Relaxed structures: Pmn21 WTe2(001) on P-1 HfZrO4(110) [baddeleyite (110)]

5 cells of WTe2(001) on 3 of HfZrO4(110), with [1-10] along [1-10]; the film is strained by +4.1% and +0.5% in the plane and −3.1% along its normal. The learned potential PET-MAD placed the film on the substrate, for up to three pairs of terminations. DFT then relaxed up to 6 Å on each side of the interface, with the rest of the substrate held and the rest of the film rigid, and the same atoms of each slab alone.

The strained slab of Pmn21 WTe2(001) alone (40 Te and 20 W atoms), relaxed in r2SCAN+rVV10:
60
Lattice="0.8207 7.2366 0 -15.8839 0 0 0 0 25.6" pbc="T T F"
Te -11.562 0.361 7.291
Te -8.223 1.805 7.286
Te -4.884 3.257 7.297
Te -1.54 4.701 7.292
Te -14.08 6.15 7.292
Te -1.929 1.042 7.9
Te -14.47 2.495 7.904
Te -11.127 3.942 7.896
Te -7.793 5.388 7.899
Te -4.447 6.836 7.903
W -13.468 0.172 9.227
W -10.127 1.62 9.224
W -6.802 3.062 9.225
W -3.448 4.516 9.227
W -0.105 5.96 9.225
W -7.55 0.303 9.444
W -4.202 1.754 9.447
W -0.861 3.198 9.446
W -13.394 4.65 9.446
W -10.066 6.095 9.447
Te -15.744 0.876 10.742
Te -12.399 2.324 10.745
Te -9.064 3.771 10.746
Te -5.722 5.217 10.741
Te -2.377 6.671 10.742
Te -9.451 0.119 11.384
Te -6.112 1.565 11.381
Te -2.768 3.014 11.384
Te -15.307 4.458 11.379
Te -11.968 5.909 11.387
Te -13.991 1.409 14.248
Te -10.65 2.856 14.248
Te -7.309 4.303 14.248
Te -3.968 5.751 14.248
Te -0.627 7.198 14.248
Te -7.743 0.727 14.886
Te -4.402 2.174 14.886
Te -1.061 3.621 14.886
Te -13.604 5.069 14.886
Te -10.263 6.516 14.886
W -15.437 0.164 16.186
W -12.096 1.612 16.186
W -8.755 3.059 16.186
W -5.414 4.506 16.186
W -2.073 5.954 16.186
W -5.45 0.022 16.396
W -2.109 1.469 16.396
W -14.652 2.916 16.396
W -11.311 4.364 16.396
W -7.97 5.811 16.396
Te -9.806 0.902 17.722
Te -6.465 2.35 17.722
Te -3.124 3.797 17.722
Te 0.217 5.244 17.722
Te -12.326 6.692 17.722
Te -3.55 0.217 18.336
Te -0.209 1.664 18.336
Te -12.752 3.111 18.336
Te -9.411 4.559 18.336
Te -6.07 6.006 18.336
